Tetragonal NaHg2GaTe4 from first principles

This crystal was modelled from AgHg2GaTe4 (I-42m; itself a constructed crystal) by replacing Ag by Na.

We optimised the atoms and lattice with plane-wave r2SCAN in our DFT code, keeping the symmetry. For comparison we relaxed it with the hybrid HSE06 (our DFT code) and PBEsol (our DFT code).

Computing times, on virtual CPUs of a shared AMD EPYC server
Method | k-points | One run
r2SCAN (our DFT code) | 5×5×5 | 92 s on 1 CPU
r2SCAN (VASP) | 5×5×5 | not given
PBEsol (our DFT code) | 5×5×5 | 53 s on 1 CPU
mBJ (VASP) | 5×5×5 | not given
HLE17 (VASP) | 5×5×5 | not given
revM06 (VASP) | 3×3×3 | not given
HSE06 (our DFT code) | 3×3×3 | 67 s on 2 CPUs
HSE06 (VASP) | 3×3×3 | not given
One run is the wall time to compute the 8-atom cell from scratch, at fixed geometry with those k-points, plus any analysis of its bands, orbitals and charges, which differs between methods. Semilocal runs correct the energies, forces and stresses of HSE06 (our DFT code) and HSE06 (VASP) for a coarse k-mesh, and a single run's time leaves them out.

Spin-orbit coupling is left out of the properties listed below, though the crystal holds Hg and Te. The HSE06 k-mesh is coarse, which can put its gap about 0.1 eV off.

Property | Method and value
Band gap (eV) | r2SCAN gives 0.45, HSE06 gives 0.83, PBEsol gives 0.14
Formation energy (eV/atom) | r2SCAN gives −0.442, HSE06 gives −0.482, PBEsol gives −0.321
Volume per atom (Å³) | r2SCAN gives 34.87, HSE06 gives 34.88, PBEsol gives 34.08
Bulk modulus (GPa) | PBEsol gives 33
Harmonic-mean electron mass (m_e) | r2SCAN gives 0.065, HSE06 gives 0.082
Harmonic-mean hole mass (m_e) | r2SCAN gives 0.17, HSE06 gives 0.20

In r2SCAN the gap is direct; the valence edge is mainly Te p. revM06 typically makes a semiconductor's gap 1.3 eV too wide. The hybrid revM06 in the program VASP disagrees on the band gap, giving 2.13 eV.

At 0 K, r2SCAN finds no imaginary vibration at the zone centre.

{"space_group": "I-42m (No. 121)", "abc_angstrom": [6.784, 6.784, 12.123], "angles": [90, 90, 90], "sites": [["Ga", "2b", 0, 0, 0.5], ["Na", "2a", 0, 0, 0], ["Te", "8i", 0.2739, 0.2739, 0.1219], ["Hg", "4d", 0, 0.5, 0.25]]}

Na has 4 Te at 3.02 Å; Ga has 4 Te at 2.62 Å; Hg has 4 Te at 2.87 Å.